Relaxed structures from a DFT study of the etch step Cl2(g) → Cl (on 1 Hf and 1 O) + Cl (on 1 Hf) (Cl2 breaking its Cl-Cl bond) on bare monoclinic HfO2(-111)

They can include metastable forms and reference structures, such as a clean host or a free molecule. Learned potentials proposed many of the starting structures, and made any amorphous part.

A slab (Cl2Hf36O72), relaxed in r2SCAN+rVV10 with the first 36 atoms held:
110
Lattice="11.8704 0 0 -4.9449 11.0328 0 0 0 25" pbc="T T F"
O 7.925 3.174 6
O 2.319 6.852 6
O -3.286 10.529 6
O 10.59 0.415 6.448
O 4.985 4.093 6.448
O -0.62 7.771 6.448
O 4.385 0.5 6.553
O -1.22 4.177 6.553
O 5.045 7.855 6.553
O 8.164 0.628 6.949
Hf 9.442 2.306 6.904
O 2.559 4.306 6.949
Hf 3.837 5.984 6.904
O -3.046 7.983 6.949
Hf -1.768 9.662 6.904
O 1.771 1.988 7.136
O 8.036 5.665 7.136
O 2.431 9.343 7.136
Hf 3.791 2.556 7.16
Hf -1.815 6.234 7.16
Hf 4.451 9.911 7.16
Hf 6.25 0.095 7.445
Hf 0.579 0.316 7.425
Hf 0.645 3.773 7.445
Hf 6.844 3.994 7.425
Hf 6.91 7.45 7.445
Hf 1.239 7.671 7.425
O 5.826 2.099 7.943
O 0.221 5.776 7.943
O 6.486 9.454 7.943
O -0.571 2.208 8.154
O 5.695 5.886 8.154
O 0.089 9.564 8.154
O 8.513 3.061 8.492
O 2.908 6.738 8.492
O -2.697 10.416 8.492
O 3.736 2.888 9.131
O -1.867 6.574 9.131
O 4.393 10.249 9.127
O 6.633 0.182 9.496
O 1.034 3.856 9.498
O 7.296 7.532 9.496
O 0.226 0.264 9.732
O 6.493 3.942 9.733
O 0.886 7.617 9.733
Hf 5.486 2.023 10.032
Hf -0.118 5.7 10.03
Hf 6.146 9.38 10.034
O 4.215 0.429 10.209
O -1.39 4.109 10.189
O 4.876 7.784 10.204
Hf -0.287 2.238 10.275
Hf 5.979 5.916 10.275
Hf 0.375 9.594 10.275
Hf 8.541 3.543 10.498
Hf 2.934 7.216 10.499
Hf -2.673 10.885 10.504
O 9.644 1.675 10.58
O 4.035 5.346 10.57
O -1.562 9.022 10.58
Hf 8.371 0.079 10.739
Hf 2.768 3.754 10.741
Hf -2.84 7.435 10.745
O 1.766 1.829 11.05
O 8.032 5.521 11.048
O 2.42 9.194 11.043
O 7.222 1.921 11.277
O 1.616 5.596 11.278
O -3.989 9.274 11.265
O 4.523 2.893 11.645
O -1.088 6.554 11.644
O 5.157 10.243 11.628
O -0.253 2.739 12.277
O 5.995 6.363 12.286
O 0.402 10.072 12.287
O 8.825 3.573 12.616
O 3.221 7.245 12.618
O -2.375 10.902 12.642
O 8.032 0.005 12.834
O 2.43 3.68 12.829
O -3.165 7.371 12.843
Hf 1.411 1.781 13.341
Hf 7.617 2.014 13.328
Hf 2.011 5.68 13.33
Hf -3.616 9.365 13.345
Hf 7.673 5.467 13.354
Hf 2.072 9.138 13.353
O 0.19 0.125 13.548
Hf 4.465 3.231 13.615
Hf -1.125 6.874 13.613
O 0.885 7.463 13.643
Hf 5.114 10.576 13.604
O 6.491 3.795 13.662
O 6.322 8.824 13.728
O 5.701 1.481 13.824
O 0.1 5.142 13.842
Hf -1.188 3.462 13.872
Hf 5.072 7.155 13.865
Hf -0.507 10.853 13.87
O 9.472 1.61 14.224
O 3.869 5.275 14.226
O 3.274 1.693 14.321
O -2.332 5.352 14.328
O -1.677 8.928 14.252
O 3.922 9.035 14.336
O 0.328 2.583 14.772
O 6.603 6.311 14.774
O 1 9.971 14.778
Cl -3.302 9.5 15.97
Cl 6.835 10.114 16.911

A slab (Cl2Hf36O72), relaxed in r2SCAN+rVV10 with the first 36 atoms held:
110
Lattice="11.8704 0 0 -4.9449 11.0328 0 0 0 25" pbc="T T F"
O 7.925 3.174 6
O 2.319 6.852 6
O -3.286 10.529 6
O 10.59 0.415 6.448
O 4.985 4.093 6.448
O -0.62 7.771 6.448
O 4.385 0.5 6.553
O -1.22 4.177 6.553
O 5.045 7.855 6.553
O 8.164 0.628 6.949
Hf 9.442 2.306 6.904
O 2.559 4.306 6.949
Hf 3.837 5.984 6.904
O -3.046 7.983 6.949
Hf -1.768 9.662 6.904
O 1.771 1.988 7.136
O 8.036 5.665 7.136
O 2.431 9.343 7.136
Hf 3.791 2.556 7.16
Hf -1.815 6.234 7.16
Hf 4.451 9.911 7.16
Hf 6.25 0.095 7.445
Hf 0.579 0.316 7.425
Hf 0.645 3.773 7.445
Hf 6.844 3.994 7.425
Hf 6.91 7.45 7.445
Hf 1.239 7.671 7.425
O 5.826 2.099 7.943
O 0.221 5.776 7.943
O 6.486 9.454 7.943
O -0.571 2.208 8.154
O 5.695 5.886 8.154
O 0.089 9.564 8.154
O 8.513 3.061 8.492
O 2.908 6.738 8.492
O -2.697 10.416 8.492
O 3.734 2.887 9.13
O -1.87 6.568 9.13
O 4.397 10.245 9.13
O 6.635 0.18 9.499
O 1.031 3.858 9.496
O 7.296 7.536 9.498
O 0.226 0.261 9.732
O 6.49 3.939 9.731
O 0.886 7.62 9.735
Hf 5.486 2.024 10.032
Hf -0.12 5.702 10.032
Hf 6.147 9.378 10.032
O 4.217 0.429 10.212
O -1.39 4.108 10.2
O 4.876 7.785 10.201
Hf -0.286 2.238 10.274
Hf 5.978 5.915 10.274
Hf 0.371 9.597 10.289
Hf 8.539 3.538 10.5
Hf 2.934 7.213 10.494
Hf -2.671 10.891 10.501
O 9.643 1.67 10.573
O 4.035 5.349 10.571
O -1.571 9.024 10.571
Hf 8.374 0.079 10.739
Hf 2.766 3.755 10.741
Hf -2.839 7.43 10.741
O 1.761 1.835 11.044
O 8.026 5.513 11.04
O 2.427 9.192 11.042
O 7.222 1.919 11.276
O 1.615 5.598 11.276
O -3.987 9.275 11.279
O 4.519 2.896 11.639
O -1.089 6.566 11.642
O 5.179 10.241 11.643
O -0.267 2.714 12.282
O 5.998 6.382 12.285
O 0.392 10.038 12.305
O 8.818 3.565 12.62
O 3.21 7.252 12.618
O -2.376 10.92 12.629
O 2.423 3.683 12.825
O -3.187 7.348 12.826
O 3.087 11.029 12.826
Hf 1.4 1.786 13.348
Hf 7.605 1.997 13.33
Hf 1.999 5.679 13.33
Hf 2.085 9.116 13.319
Hf -3.6 9.351 13.33
Hf 7.673 5.454 13.35
O 0.221 0.107 13.634
Hf 4.461 3.224 13.61
Hf -1.144 6.898 13.614
O 0.88 7.462 13.65
Hf 5.126 10.574 13.614
O 6.483 3.78 13.652
O 5.685 1.458 13.801
O 0.087 5.145 13.824
O 6.358 8.823 13.829
Hf -1.195 3.47 13.872
Hf 5.079 7.144 13.874
Hf -0.561 10.845 13.895
O 9.471 1.594 14.221
O 3.866 5.279 14.218
O -1.734 8.934 14.208
O 3.261 1.697 14.303
O -2.339 5.358 14.324
O 3.934 9.032 14.317
O 0.321 2.601 14.773
O 6.595 6.278 14.775
O 1.04 9.947 14.781
Cl -0.206 10.753 16.549
Cl 3.384 0.607 17.846

A slab (Cl2Hf36O72), relaxed in r2SCAN+rVV10 with the first 36 atoms held:
110
Lattice="11.8704 0 0 -4.9449 11.0328 0 0 0 25" pbc="T T F"
O 7.925 3.174 6
O 2.319 6.852 6
O -3.286 10.529 6
O 10.59 0.415 6.448
O 4.985 4.093 6.448
O -0.62 7.771 6.448
O 4.385 0.5 6.553
O -1.22 4.177 6.553
O 5.045 7.855 6.553
O 8.164 0.628 6.949
Hf 9.442 2.306 6.904
O 2.559 4.306 6.949
Hf 3.837 5.984 6.904
O -3.046 7.983 6.949
Hf -1.768 9.662 6.904
O 1.771 1.988 7.136
O 8.036 5.665 7.136
O 2.431 9.343 7.136
Hf 3.791 2.556 7.16
Hf -1.815 6.234 7.16
Hf 4.451 9.911 7.16
Hf 6.25 0.095 7.445
Hf 0.579 0.316 7.425
Hf 0.645 3.773 7.445
Hf 6.844 3.994 7.425
Hf 6.91 7.45 7.445
Hf 1.239 7.671 7.425
O 5.826 2.099 7.943
O 0.221 5.776 7.943
O 6.486 9.454 7.943
O -0.571 2.208 8.154
O 5.695 5.886 8.154
O 0.089 9.564 8.154
O 8.513 3.061 8.492
O 2.908 6.738 8.492
O -2.697 10.416 8.492
O 3.734 2.897 9.133
O -1.868 6.569 9.13
O 4.399 10.253 9.129
O 6.636 0.182 9.497
O 1.036 3.859 9.5
O 7.296 7.536 9.495
O 0.229 0.267 9.736
O 6.49 3.942 9.733
O 0.885 7.615 9.736
Hf 5.482 2.026 10.036
Hf -0.117 5.699 10.033
Hf 6.146 9.38 10.031
O 4.213 0.428 10.192
O -1.392 4.109 10.19
O 4.872 7.788 10.191
Hf -0.285 2.244 10.274
Hf 5.978 5.918 10.274
Hf 0.373 9.595 10.272
Hf 8.539 3.54 10.499
Hf 2.934 7.217 10.499
Hf -2.671 10.894 10.5
O 9.647 1.672 10.581
O 4.039 5.35 10.584
O -1.569 9.023 10.573
Hf 8.371 0.08 10.737
Hf -2.839 7.432 10.738
Hf 2.778 3.751 10.759
O 8.024 5.517 11.043
O 2.424 9.196 11.037
O 1.763 1.843 11.058
O 7.224 1.92 11.274
O 1.614 5.591 11.287
O -3.994 9.269 11.274
O 4.511 2.868 11.647
O -1.094 6.557 11.645
O 5.174 10.238 11.644
O -0.254 2.743 12.28
O 6.004 6.418 12.278
O 0.399 10.072 12.28
O 8.829 3.57 12.618
O 3.218 7.253 12.618
O -2.387 10.906 12.605
O 8.031 0.009 12.827
O -3.18 7.362 12.83
O 2.461 3.697 12.873
Hf 1.407 1.787 13.346
Hf 7.611 2.01 13.324
Hf 7.664 5.466 13.344
Hf 1.984 5.702 13.336
Hf 2.07 9.147 13.343
Hf -3.601 9.364 13.324
O 0.217 0.125 13.617
O 6.478 3.792 13.598
Hf -1.154 6.904 13.614
O 0.867 7.479 13.623
Hf 5.122 10.594 13.612
Hf 4.473 3.176 13.653
O 5.696 1.466 13.827
O 0.083 5.162 13.844
Hf -1.192 3.479 13.871
Hf 5.081 7.187 13.866
O 6.361 8.851 13.851
Hf -0.538 10.808 13.873
O 9.475 1.606 14.219
O -1.74 8.956 14.229
O 3.262 1.626 14.304
O -2.346 5.365 14.323
O 3.841 5.38 14.289
O 3.93 9.055 14.32
O 0.328 2.607 14.77
O 6.584 6.286 14.768
O 0.993 9.955 14.773
Cl 4.402 4.053 16.2
Cl 4.968 2.602 17.55
